Relaxed structures: Pm-3m LuMg(100) on P63mc GaN(10-10)

6 cells of LuMg(100) on 5 of GaN(10-10), with [011] along [0001]; the film is strained by +1.1% and −1.2% in the plane and +0.2% along its normal. The learned potential PET-MAD placed the film on the substrate, for up to three pairs of terminations. DFT then relaxed up to 6 Å on each side of the interface, with the rest of the substrate held and the rest of the film rigid, and the same atoms of each slab alone.

The interface (70 Ga, 24 Lu, 24 Mg and 70 N atoms), relaxed in r2SCAN+rVV10:
188
Lattice="0 5.1828 0 -15.9118 0 0 0 0 46.08" pbc="T T F"
N -12.729 3.224 6.904
N -9.547 3.224 6.904
N -6.364 3.224 6.904
N -3.182 3.224 6.904
N 0 3.224 6.904
Ga -12.731 5.015 7.168
Ga -9.548 5.015 7.168
Ga -6.366 5.015 7.168
Ga -3.183 5.015 7.168
Ga -0.001 5.015 7.168
Ga -14.319 2.605 7.709
Ga -11.137 2.605 7.709
Ga -7.954 2.605 7.709
Ga -4.772 2.605 7.709
Ga -1.59 2.605 7.709
N -14.321 0.658 7.783
N -11.139 0.658 7.783
N -7.957 0.658 7.783
N -4.774 0.658 7.783
N -1.592 0.658 7.783
N -14.32 3.223 9.629
N -11.137 3.223 9.629
N -7.955 3.223 9.629
N -4.773 3.223 9.629
N -1.59 3.223 9.629
Ga -14.322 5.163 9.683
Ga -11.139 5.163 9.683
Ga -7.957 5.163 9.683
Ga -4.774 5.163 9.683
Ga -1.592 5.163 9.683
N -12.731 0.646 10.547
N -9.549 0.646 10.547
N -6.367 0.646 10.547
N -3.184 0.646 10.547
N -0.002 0.646 10.547
Ga -12.728 2.606 10.537
Ga -9.546 2.606 10.537
Ga -6.364 2.606 10.537
Ga -3.181 2.606 10.537
Ga 0.001 2.606 10.537
Ga -12.729 0 12.386
Ga -9.547 0 12.386
Ga -6.365 0 12.386
Ga -3.182 0 12.386
Ga 0 0 12.386
N -12.729 3.23 12.386
N -9.547 3.23 12.386
N -6.365 3.23 12.386
N -3.182 3.23 12.386
N 0 3.23 12.386
N -14.321 0.639 13.304
N -11.138 0.639 13.304
N -7.956 0.639 13.304
N -4.774 0.639 13.304
N -1.591 0.639 13.304
Ga -14.321 2.591 13.304
Ga -11.138 2.591 13.304
Ga -7.956 2.591 13.304
Ga -4.774 2.591 13.304
Ga -1.591 2.591 13.304
Ga -14.321 0 15.142
Ga -11.138 0 15.142
Ga -7.956 0 15.142
Ga -4.774 0 15.142
Ga -1.591 0 15.142
N -14.321 3.23 15.142
N -11.138 3.23 15.142
N -7.956 3.23 15.142
N -4.774 3.23 15.142
N -1.591 3.23 15.142
N -12.729 0.639 16.06
N -9.547 0.639 16.06
N -6.365 0.639 16.06
N -3.182 0.639 16.06
N 0 0.639 16.06
Ga -12.729 2.591 16.06
Ga -9.547 2.591 16.06
Ga -6.365 2.591 16.06
Ga -3.182 2.591 16.06
Ga 0 2.591 16.06
Ga -12.729 0 17.898
Ga -9.547 0 17.898
Ga -6.365 0 17.898
Ga -3.182 0 17.898
Ga 0 0 17.898
N -12.729 3.23 17.898
N -9.547 3.23 17.898
N -6.365 3.23 17.898
N -3.182 3.23 17.898
N 0 3.23 17.898
N -14.321 0.639 18.816
N -11.138 0.639 18.816
N -7.956 0.639 18.816
N -4.774 0.639 18.816
N -1.591 0.639 18.816
Ga -14.321 2.591 18.816
Ga -11.138 2.591 18.816
Ga -7.956 2.591 18.816
Ga -4.774 2.591 18.816
Ga -1.591 2.591 18.816
N -14.315 3.226 20.646
N -11.141 3.224 20.636
N -7.954 3.224 20.636
N -4.779 3.225 20.646
Ga -11.151 5.167 20.634
Ga -7.943 5.167 20.634
Ga -1.591 0.022 20.664
N -1.591 3.253 20.658
Ga -14.317 5.175 20.657
Ga -4.777 5.175 20.657
N -9.547 0.665 21.518
Ga -9.547 2.613 21.542
N -12.724 0.595 21.583
N -6.371 0.595 21.584
N -15.908 0.674 21.593
N -3.186 0.674 21.593
Ga -12.72 2.545 21.554
Ga -6.374 2.545 21.554
Ga -15.904 2.63 21.576
Ga -3.191 2.63 21.576
Ga -9.547 0.076 23.311
Ga -15.907 0.088 23.427
Ga -3.187 0.087 23.428
N -12.699 3.124 23.358
N -6.396 3.123 23.359
N -15.88 3.29 23.41
N -9.548 3.281 23.364
N -3.215 3.289 23.409
Ga -12.702 5.056 23.402
Ga -6.393 5.056 23.403
N -11.112 0.537 24.445
N -7.983 0.537 24.445
Ga -14.289 2.545 24.401
Ga -4.806 2.544 24.401
Ga -11.082 2.664 24.424
Ga -8.013 2.665 24.423
Ga -1.592 2.796 24.385
N -14.242 0.496 24.467
N -4.853 0.495 24.468
N -1.591 0.684 24.519
Lu -9.548 4.543 25.977
Lu -12.582 1.151 26.088
Lu -6.515 1.153 26.089
Lu -15.379 4.336 26.142
Lu -3.722 4.336 26.145
Lu -1.594 1.478 26.711
Mg -9.549 1.772 27.99
Mg -12.234 3.898 28.016
Mg -6.865 3.899 28.016
Mg -14.851 1.649 28.254
Mg -4.247 1.649 28.255
Mg -1.594 4.097 28.486
Lu -9.55 4.206 29.922
Lu -12.142 1.46 29.96
Lu -6.958 1.461 29.961
Lu -14.792 4.175 29.986
Lu -4.307 4.175 29.987
Lu -1.593 1.543 30.142
Mg -14.853 1.54 31.841
Mg -9.55 1.54 31.841
Mg -4.246 1.54 31.841
Mg -12.202 4.131 31.841
Mg -6.898 4.131 31.841
Mg -1.594 4.131 31.841
Lu -12.202 1.54 33.699
Lu -6.898 1.54 33.699
Lu -1.594 1.54 33.699
Lu -14.853 4.131 33.699
Lu -9.55 4.131 33.699
Lu -4.246 4.131 33.699
Mg -14.852 1.539 35.516
Mg -9.548 1.539 35.516
Mg -4.244 1.539 35.516
Mg -12.2 4.131 35.516
Mg -6.896 4.131 35.516
Mg -1.592 4.131 35.516
Lu -12.2 1.54 37.368
Lu -6.896 1.54 37.368
Lu -1.592 1.54 37.368
Lu -14.852 4.131 37.368
Lu -9.548 4.131 37.368
Lu -4.244 4.131 37.368
Mg -14.853 1.539 39.271
Mg -9.55 1.539 39.271
Mg -4.246 1.539 39.271
Mg -12.201 4.13 39.271
Mg -6.897 4.13 39.271
Mg -1.594 4.13 39.271

The strained slab of Pm-3m LuMg(100) alone (24 Lu and 24 Mg atoms), relaxed in r2SCAN+rVV10:
48
Lattice="0 5.1828 0 -15.9118 0 0 0 0 25.92" pbc="T T F"
Lu -12.204 1.527 6.492
Lu -6.9 1.527 6.492
Lu -1.596 1.527 6.492
Lu -14.856 4.118 6.492
Lu -9.552 4.118 6.492
Lu -4.248 4.118 6.492
Mg -14.856 1.526 8.283
Mg -9.552 1.526 8.283
Mg -4.248 1.526 8.283
Mg -12.204 4.118 8.283
Mg -6.9 4.118 8.283
Mg -1.596 4.118 8.283
Lu -12.204 1.526 10.114
Lu -6.9 1.526 10.114
Lu -1.596 1.526 10.114
Lu -14.856 4.118 10.114
Lu -9.552 4.118 10.114
Lu -4.248 4.118 10.114
Mg -14.856 1.526 11.986
Mg -9.553 1.526 11.986
Mg -4.249 1.526 11.986
Mg -12.205 4.118 11.986
Mg -6.901 4.118 11.986
Mg -1.597 4.118 11.986
Lu -12.205 1.526 13.845
Lu -6.901 1.526 13.845
Lu -1.597 1.526 13.845
Lu -14.856 4.118 13.845
Lu -9.553 4.118 13.845
Lu -4.249 4.118 13.845
Mg -14.855 1.526 15.661
Mg -9.551 1.526 15.661
Mg -4.247 1.526 15.661
Mg -12.203 4.117 15.661
Mg -6.899 4.117 15.661
Mg -1.595 4.117 15.661
Lu -12.203 1.526 17.513
Lu -6.899 1.526 17.513
Lu -1.595 1.526 17.513
Lu -14.855 4.118 17.513
Lu -9.551 4.118 17.513
Lu -4.247 4.118 17.513
Mg -14.856 1.525 19.416
Mg -9.553 1.525 19.416
Mg -4.249 1.525 19.416
Mg -12.204 4.117 19.416
Mg -6.9 4.117 19.416
Mg -1.597 4.117 19.416

The interface (70 Ga, 24 Lu, 24 Mg and 70 N atoms), relaxed in r2SCAN+rVV10:
188
Lattice="0 5.1828 0 -15.9118 0 0 0 0 46.08" pbc="T T F"
N -12.729 3.224 7.086
N -9.547 3.224 7.086
N -6.364 3.224 7.086
N -3.182 3.224 7.086
N 0 3.224 7.086
Ga -12.731 5.015 7.35
Ga -9.548 5.015 7.35
Ga -6.366 5.015 7.35
Ga -3.183 5.015 7.35
Ga -0.001 5.015 7.35
Ga -14.319 2.605 7.891
Ga -11.137 2.605 7.891
Ga -7.954 2.605 7.891
Ga -4.772 2.605 7.891
Ga -1.59 2.605 7.891
N -14.321 0.658 7.965
N -11.139 0.658 7.965
N -7.957 0.658 7.965
N -4.774 0.658 7.965
N -1.592 0.658 7.965
N -14.32 3.223 9.811
N -11.137 3.223 9.811
N -7.955 3.223 9.811
N -4.773 3.223 9.811
N -1.59 3.223 9.811
Ga -14.322 5.163 9.865
Ga -11.139 5.163 9.865
Ga -7.957 5.163 9.865
Ga -4.774 5.163 9.865
Ga -1.592 5.163 9.865
N -12.731 0.646 10.729
N -9.549 0.646 10.729
N -6.367 0.646 10.729
N -3.184 0.646 10.729
N -0.002 0.646 10.729
Ga -12.728 2.606 10.719
Ga -9.546 2.606 10.719
Ga -6.364 2.606 10.719
Ga -3.181 2.606 10.719
Ga 0.001 2.606 10.719
Ga -12.729 0 12.567
Ga -9.547 0 12.567
Ga -6.365 0 12.567
Ga -3.182 0 12.567
Ga 0 0 12.567
N -12.729 3.23 12.567
N -9.547 3.23 12.567
N -6.365 3.23 12.567
N -3.182 3.23 12.567
N 0 3.23 12.567
N -14.321 0.639 13.486
N -11.138 0.639 13.486
N -7.956 0.639 13.486
N -4.774 0.639 13.486
N -1.591 0.639 13.486
Ga -14.321 2.591 13.486
Ga -11.138 2.591 13.486
Ga -7.956 2.591 13.486
Ga -4.774 2.591 13.486
Ga -1.591 2.591 13.486
Ga -14.321 0 15.323
Ga -11.138 0 15.323
Ga -7.956 0 15.323
Ga -4.774 0 15.323
Ga -1.591 0 15.323
N -14.321 3.23 15.323
N -11.138 3.23 15.323
N -7.956 3.23 15.323
N -4.774 3.23 15.323
N -1.591 3.23 15.323
N -12.729 0.639 16.242
N -9.547 0.639 16.242
N -6.365 0.639 16.242
N -3.182 0.639 16.242
N 0 0.639 16.242
Ga -12.729 2.591 16.242
Ga -9.547 2.591 16.242
Ga -6.365 2.591 16.242
Ga -3.182 2.591 16.242
Ga 0 2.591 16.242
Ga -12.729 0 18.079
Ga -9.547 0 18.079
Ga -6.365 0 18.079
Ga -3.182 0 18.079
Ga 0 0 18.079
N -12.729 3.23 18.079
N -9.547 3.23 18.079
N -6.365 3.23 18.079
N -3.182 3.23 18.079
N 0 3.23 18.079
N -14.321 0.639 18.998
N -11.138 0.639 18.998
N -7.956 0.639 18.998
N -4.774 0.639 18.998
N -1.591 0.639 18.998
Ga -14.321 2.591 18.998
Ga -11.138 2.591 18.998
Ga -7.956 2.591 18.998
Ga -4.774 2.591 18.998
Ga -1.591 2.591 18.998
Ga -14.325 0.007 20.833
Ga -4.765 0 20.824
N -14.318 3.236 20.846
N -11.126 3.221 20.835
N -7.967 3.223 20.833
N -4.778 3.232 20.84
N -1.597 3.223 20.837
Ga -11.132 5.168 20.82
Ga -7.965 5.169 20.816
Ga -1.593 5.173 20.828
N -3.183 0.625 21.741
N -0.008 0.638 21.732
N -12.708 0.655 21.726
N -6.379 0.66 21.709
Ga -6.373 2.608 21.742
N -9.545 0.598 21.759
Ga -9.545 2.547 21.752
Ga -12.721 2.605 21.751
Ga -3.185 2.573 21.761
Ga -0.008 2.587 21.764
Ga -6.367 0.072 23.519
Ga 0.001 0.007 23.575
Ga -12.723 0.066 23.554
N -9.54 3.133 23.592
N -3.19 3.196 23.599
N -0.032 3.231 23.606
N -12.677 3.275 23.604
N -6.411 3.277 23.597
Ga -9.538 5.067 23.564
Ga -3.194 5.145 23.577
N -14.311 0.726 24.402
N -1.607 0.529 24.534
N -4.796 0.668 24.456
Ga -14.304 2.709 24.515
Ga -4.819 2.672 24.543
N -11.096 0.534 24.604
N -7.963 0.55 24.588
Ga -1.617 2.446 24.593
Ga -11.124 2.51 24.591
Ga -7.954 2.547 24.604
Mg -9.476 0.96 26.1
Mg -12.091 4.387 26.148
Mg -6.713 4.408 26.053
Mg -1.402 4.463 26.24
Mg -4.023 1.011 26.324
Mg -14.677 0.98 26.386
Lu -6.787 1.692 27.915
Lu -11.987 1.646 28.014
Lu -9.384 3.752 27.986
Lu -1.43 1.64 28.078
Lu -14.659 3.801 28.139
Lu -4.111 3.78 28.054
Mg -9.37 1.288 29.843
Mg -4.115 1.294 29.849
Mg -6.752 4.143 29.821
Mg -14.669 1.298 29.888
Mg -12.006 4.127 29.86
Mg -1.442 4.137 29.874
Lu -12.037 1.422 31.69
Lu -6.733 1.422 31.69
Lu -1.429 1.422 31.69
Lu -14.689 4.013 31.69
Lu -9.385 4.013 31.69
Lu -4.081 4.013 31.69
Mg -14.689 1.422 33.549
Mg -9.385 1.422 33.549
Mg -4.081 1.422 33.549
Mg -12.037 4.013 33.549
Mg -6.733 4.013 33.549
Mg -1.429 4.013 33.549
Lu -12.039 1.422 35.377
Lu -6.735 1.422 35.377
Lu -1.431 1.422 35.377
Lu -14.691 4.013 35.377
Lu -9.387 4.013 35.377
Lu -4.083 4.013 35.377
Mg -14.687 1.424 37.204
Mg -9.383 1.424 37.204
Mg -4.079 1.424 37.204
Mg -12.035 4.016 37.204
Mg -6.731 4.016 37.204
Mg -1.427 4.016 37.204
Lu -12.034 1.422 39.032
Lu -6.73 1.422 39.032
Lu -1.426 1.422 39.032
Lu -14.686 4.014 39.032
Lu -9.382 4.014 39.032
Lu -4.078 4.014 39.032

The strained slab of Pm-3m LuMg(100) alone (24 Lu and 24 Mg atoms), relaxed in r2SCAN+rVV10:
48
Lattice="0 5.1828 0 -15.9118 0 0 0 0 25.92" pbc="T T F"
Mg -14.699 1.376 6.425
Mg -9.399 1.377 6.426
Mg -4.09 1.376 6.425
Mg -12.047 3.967 6.426
Mg -6.742 3.966 6.424
Mg -1.441 3.966 6.425
Lu -12.049 1.376 8.392
Lu -6.744 1.375 8.39
Lu -1.439 1.376 8.391
Lu -14.7 3.967 8.391
Lu -9.394 3.969 8.391
Lu -4.091 3.967 8.39
Mg -14.7 1.376 10.242
Mg -9.396 1.376 10.241
Mg -4.092 1.375 10.241
Mg -12.047 3.967 10.241
Mg -6.743 3.967 10.241
Mg -1.44 3.967 10.242
Lu -12.048 1.375 12.073
Lu -6.744 1.375 12.073
Lu -1.44 1.375 12.073
Lu -14.7 3.967 12.073
Lu -9.396 3.967 12.073
Lu -4.092 3.967 12.073
Mg -14.7 1.375 13.932
Mg -9.396 1.375 13.932
Mg -4.092 1.375 13.932
Mg -12.048 3.967 13.932
Mg -6.744 3.967 13.932
Mg -1.44 3.967 13.932
Lu -12.049 1.376 15.76
Lu -6.745 1.376 15.76
Lu -1.441 1.376 15.76
Lu -14.701 3.967 15.76
Lu -9.397 3.967 15.76
Lu -4.093 3.967 15.76
Mg -14.698 1.378 17.587
Mg -9.394 1.378 17.587
Mg -4.09 1.378 17.587
Mg -12.046 3.97 17.587
Mg -6.742 3.97 17.587
Mg -1.438 3.97 17.587
Lu -12.045 1.376 19.415
Lu -6.741 1.376 19.415
Lu -1.437 1.376 19.415
Lu -14.697 3.967 19.415
Lu -9.393 3.967 19.415
Lu -4.089 3.967 19.415
